Relaxed structures: R-3m LiRhO2(10-14) on F-43m GaAs(110)

4 cells of LiRhO2(10-14) on 3 of GaAs(110), with [20-2-1] along [001]; the film is strained by −1.3% and −3.1% in the plane and +2.5% along its normal. The learned potential PET-MAD placed the film on the substrate, for up to three pairs of terminations. DFT then relaxed up to 6 Å on each side of the interface, with the rest of the substrate held and the rest of the film rigid, and the same atoms of each slab alone.

The interface (36 As, 36 Ga, 36 Li, 72 O and 36 Rh atoms), relaxed in r2SCAN+rVV10:
216
Lattice="0 5.6497 0 -11.9848 0 0 0 0 56" pbc="T T F"
As -7.998 1.229 7.169
As -4.003 1.229 7.169
As -0.008 1.229 7.169
Ga -9.995 2.421 7.838
Ga -6 2.421 7.838
Ga -2.005 2.421 7.838
Ga -7.991 0.015 9.323
Ga -3.996 0.015 9.323
Ga -0.001 0.015 9.323
As -9.99 4.246 9.423
As -5.995 4.246 9.423
As -2 4.246 9.423
As -7.991 1.387 11.389
As -3.996 1.387 11.389
As -0.001 1.387 11.389
Ga -9.987 2.811 11.42
Ga -5.992 2.811 11.42
Ga -1.998 2.811 11.42
Ga -7.99 0 13.402
Ga -3.995 0 13.402
Ga 0 0 13.402
As -9.987 4.237 13.402
As -5.992 4.237 13.402
As -1.997 4.237 13.402
As -7.99 1.412 15.399
As -3.995 1.412 15.399
As 0 1.412 15.399
Ga -9.987 2.825 15.399
Ga -5.992 2.825 15.399
Ga -1.997 2.825 15.399
Ga -7.99 0 17.397
Ga -3.995 0 17.397
Ga 0 0 17.397
As -9.987 4.237 17.397
As -5.992 4.237 17.397
As -1.997 4.237 17.397
As -7.99 1.412 19.394
As -3.995 1.412 19.394
As 0 1.412 19.394
Ga -9.987 2.825 19.394
Ga -5.992 2.825 19.394
Ga -1.997 2.825 19.394
Ga -7.99 0 21.392
Ga -3.995 0 21.392
Ga 0 0 21.392
As -9.987 4.237 21.392
As -5.992 4.237 21.392
As -1.997 4.237 21.392
As -7.99 1.412 23.389
As -3.995 1.412 23.389
As 0 1.412 23.389
Ga -9.987 2.825 23.389
Ga -5.992 2.825 23.389
Ga -1.997 2.825 23.389
As -6.033 4.279 25.334
As -1.956 4.279 25.334
Ga -3.995 5.604 25.343
Ga -11.933 0.03 25.421
Ga -8.04 0.03 25.421
As -9.987 4.214 25.426
As -3.994 1.463 27.231
Ga -6.003 2.757 27.211
Ga -1.986 2.757 27.211
As -11.956 1.452 27.448
As -8.017 1.452 27.448
Ga -9.987 2.892 27.52
Ga -3.994 0.018 29.139
As -5.86 4.21 29.092
As -2.128 4.21 29.092
As -9.987 4.421 29.44
Ga -7.736 5.614 29.389
Ga -0.252 5.614 29.389
O -3.994 0.194 31.06
O -7.128 0.212 31.222
O -0.859 0.212 31.221
Rh -5.543 4.369 31.452
Rh -2.444 4.369 31.452
Rh -11.395 4.372 31.596
Rh -8.576 4.373 31.596
Li -5.538 1.527 31.703
Li -2.449 1.527 31.703
O -9.986 0.143 31.831
O -6.999 3.017 31.791
O -0.988 3.017 31.791
O -3.994 3.083 31.752
Li -11.43 1.511 31.905
Li -8.542 1.511 31.905
O -9.986 2.987 31.941
O -11.544 4.368 33.717
O -8.428 4.368 33.717
O -5.475 4.38 33.68
O -2.512 4.38 33.68
Li -9.986 0.12 33.832
Rh -6.97 2.973 33.813
Rh -3.994 2.976 33.773
Rh -1.017 2.973 33.813
O -5.482 1.555 33.895
O -2.505 1.554 33.895
Rh -9.986 3.004 33.911
Li -6.945 0.063 33.984
Li -3.993 0.059 33.956
Li -1.042 0.063 33.984
O -11.481 1.608 33.957
O -8.491 1.608 33.957
O -6.975 2.834 35.898
O -3.994 2.827 35.856
O -1.012 2.834 35.898
Rh -11.489 1.449 36
Rh -8.483 1.449 36
Rh -5.486 1.439 35.971
Rh -2.501 1.439 35.971
O -9.986 2.839 35.98
Li -11.493 4.249 36.034
Li -8.479 4.248 36.035
Li -5.482 4.24 35.981
Li -2.505 4.24 35.982
O -6.986 0.046 36.073
O -3.994 0.037 36.072
O -1.001 0.046 36.073
O -9.986 0.057 36.082
O -11.484 1.3 38.04
O -8.488 1.3 38.04
O -5.492 1.3 38.04
O -2.496 1.3 38.04
Li -9.986 2.733 38.133
Li -6.99 2.733 38.133
Li -3.994 2.733 38.133
Li -0.997 2.733 38.133
Rh -9.986 5.558 38.133
Rh -6.99 5.558 38.133
Rh -3.994 5.558 38.133
Rh -0.997 5.558 38.133
O -11.484 4.166 38.225
O -8.488 4.166 38.225
O -5.492 4.166 38.225
O -2.495 4.166 38.225
O -9.986 5.419 40.193
O -6.99 5.419 40.193
O -3.994 5.419 40.193
O -0.997 5.419 40.193
Li -11.484 1.202 40.286
Li -8.488 1.202 40.286
Li -5.492 1.202 40.286
Li -2.495 1.202 40.286
Rh -11.484 4.027 40.286
Rh -8.488 4.027 40.286
Rh -5.492 4.027 40.286
Rh -2.495 4.027 40.286
O -9.986 2.635 40.379
O -6.99 2.635 40.379
O -3.994 2.635 40.379
O -0.997 2.635 40.379
O -11.484 3.888 42.346
O -8.488 3.888 42.346
O -5.492 3.888 42.346
O -2.496 3.888 42.346
Rh -9.986 2.496 42.439
Rh -6.99 2.496 42.439
Rh -3.994 2.496 42.439
Rh -0.997 2.496 42.439
Li -9.986 5.32 42.439
Li -6.99 5.32 42.439
Li -3.994 5.32 42.439
Li -0.997 5.32 42.439
O -11.484 1.104 42.532
O -8.488 1.104 42.532
O -5.492 1.104 42.532
O -2.495 1.104 42.532
O -9.986 2.354 44.497
O -6.99 2.354 44.497
O -3.993 2.354 44.497
O -0.997 2.354 44.497
Li -11.492 3.798 44.503
Li -8.495 3.798 44.503
Li -5.499 3.798 44.503
Li -2.503 3.798 44.503
Rh -11.484 0.958 44.581
Rh -8.488 0.958 44.581
Rh -5.492 0.958 44.581
Rh -2.496 0.958 44.581
O -9.986 5.209 44.644
O -6.989 5.209 44.644
O -3.993 5.209 44.644
O -0.997 5.209 44.644
O -11.486 0.784 46.622
O -8.489 0.784 46.622
O -5.493 0.784 46.622
O -2.497 0.784 46.622
Rh -9.988 5.051 46.731
Rh -6.992 5.051 46.731
Rh -3.996 5.051 46.731
Rh -0.999 5.051 46.731
Li -9.995 2.189 46.84
Li -6.998 2.189 46.84
Li -4.002 2.189 46.84
Li -1.006 2.189 46.84
O -11.486 3.677 46.903
O -8.489 3.677 46.903
O -5.493 3.677 46.903
O -2.497 3.677 46.903
O -9.991 4.96 48.783
O -6.995 4.96 48.783
O -3.998 4.96 48.783
O -1.002 4.96 48.783
Li -11.49 0.802 48.872
Li -8.494 0.802 48.872
Li -5.497 0.802 48.872
Li -2.501 0.802 48.872
O -9.991 2.187 48.862
O -6.994 2.187 48.862
O -3.998 2.187 48.862
O -1.002 2.187 48.862
Rh -11.489 3.533 48.882
Rh -8.493 3.533 48.882
Rh -5.497 3.533 48.882
Rh -2.5 3.533 48.882

The strained slab of R-3m LiRhO2(10-14) alone (36 Li, 72 O and 36 Rh atoms), relaxed in r2SCAN+rVV10:
144
Lattice="0 5.6497 0 -11.9848 0 0 0 0 30.24" pbc="T T F"
O -9.987 0.233 6.49
O -6.99 0.232 6.49
O -3.994 0.233 6.49
O -0.998 0.233 6.49
Li -11.484 1.634 6.521
Li -8.488 1.634 6.521
Li -5.492 1.634 6.521
Li -2.496 1.634 6.521
Rh -11.485 4.555 6.493
Rh -8.489 4.555 6.493
Rh -5.492 4.555 6.493
Rh -2.496 4.555 6.493
O -9.987 3.111 6.609
O -6.99 3.111 6.609
O -3.994 3.111 6.609
O -0.998 3.111 6.609
Li -9.988 0.229 8.542
Li -6.992 0.228 8.542
Li -3.995 0.229 8.542
Li -0.999 0.229 8.542
O -11.484 4.382 8.467
O -8.488 4.382 8.467
O -5.492 4.382 8.467
O -2.496 4.382 8.467
Rh -9.986 3.014 8.644
Rh -6.99 3.014 8.644
Rh -3.994 3.014 8.644
Rh -0.998 3.014 8.644
O -11.484 1.635 8.773
O -8.488 1.635 8.773
O -5.492 1.635 8.773
O -2.496 1.635 8.773
O -9.986 2.858 10.733
O -6.99 2.858 10.732
O -3.994 2.858 10.733
O -0.998 2.858 10.732
Rh -11.484 1.464 10.815
Rh -8.488 1.464 10.815
Rh -5.492 1.464 10.815
Rh -2.496 1.464 10.815
O -9.986 0.067 10.91
O -6.99 0.067 10.91
O -3.994 0.067 10.91
O -0.998 0.067 10.91
Li -11.485 4.262 10.902
Li -8.489 4.262 10.902
Li -5.493 4.262 10.902
Li -2.496 4.262 10.901
O -11.484 1.317 12.872
O -8.488 1.317 12.872
O -5.492 1.317 12.872
O -2.496 1.317 12.872
Li -9.986 2.75 12.965
Li -6.99 2.75 12.965
Li -3.994 2.75 12.965
Li -0.997 2.75 12.965
Rh -9.986 5.575 12.965
Rh -6.99 5.575 12.965
Rh -3.994 5.575 12.965
Rh -0.997 5.575 12.965
O -11.484 4.183 13.058
O -8.488 4.183 13.058
O -5.492 4.183 13.058
O -2.495 4.183 13.058
O -9.986 5.436 15.025
O -6.99 5.436 15.025
O -3.994 5.436 15.025
O -0.998 5.436 15.025
Li -11.484 1.218 15.118
Li -8.488 1.218 15.118
Li -5.492 1.218 15.118
Li -2.495 1.218 15.118
Rh -11.484 4.044 15.118
Rh -8.488 4.044 15.118
Rh -5.492 4.044 15.118
Rh -2.495 4.044 15.118
O -9.986 2.652 15.211
O -6.99 2.652 15.211
O -3.994 2.652 15.211
O -0.997 2.652 15.211
O -11.484 3.904 17.178
O -8.488 3.904 17.178
O -5.492 3.904 17.178
O -2.496 3.904 17.178
Rh -9.986 2.512 17.271
Rh -6.99 2.512 17.271
Rh -3.994 2.512 17.271
Rh -0.997 2.512 17.271
Li -9.986 5.337 17.271
Li -6.99 5.337 17.271
Li -3.994 5.337 17.271
Li -0.997 5.337 17.271
O -11.484 1.12 17.364
O -8.488 1.12 17.364
O -5.492 1.12 17.364
O -2.495 1.12 17.364
O -9.986 2.371 19.329
O -6.99 2.371 19.329
O -3.994 2.371 19.329
O -0.997 2.371 19.329
Li -11.492 3.815 19.335
Li -8.495 3.815 19.335
Li -5.499 3.815 19.335
Li -2.503 3.815 19.335
Rh -11.484 0.974 19.414
Rh -8.488 0.974 19.414
Rh -5.492 0.974 19.414
Rh -2.496 0.974 19.414
O -9.986 5.226 19.476
O -6.989 5.226 19.476
O -3.993 5.226 19.476
O -0.997 5.226 19.476
O -11.486 0.801 21.454
O -8.489 0.801 21.454
O -5.493 0.801 21.454
O -2.497 0.801 21.454
Rh -9.988 5.068 21.563
Rh -6.992 5.068 21.563
Rh -3.996 5.068 21.563
Rh -1 5.068 21.563
Li -9.995 2.205 21.672
Li -6.999 2.205 21.672
Li -4.002 2.205 21.672
Li -1.006 2.205 21.672
O -11.486 3.693 21.735
O -8.489 3.693 21.735
O -5.493 3.693 21.735
O -2.497 3.693 21.735
O -9.991 4.977 23.616
O -6.995 4.977 23.616
O -3.999 4.977 23.616
O -1.002 4.977 23.616
Li -11.49 0.819 23.704
Li -8.494 0.819 23.704
Li -5.497 0.819 23.704
Li -2.501 0.819 23.704
O -9.991 2.204 23.694
O -6.994 2.204 23.694
O -3.998 2.204 23.694
O -1.002 2.204 23.694
Rh -11.489 3.55 23.714
Rh -8.493 3.55 23.714
Rh -5.497 3.55 23.714
Rh -2.5 3.55 23.714
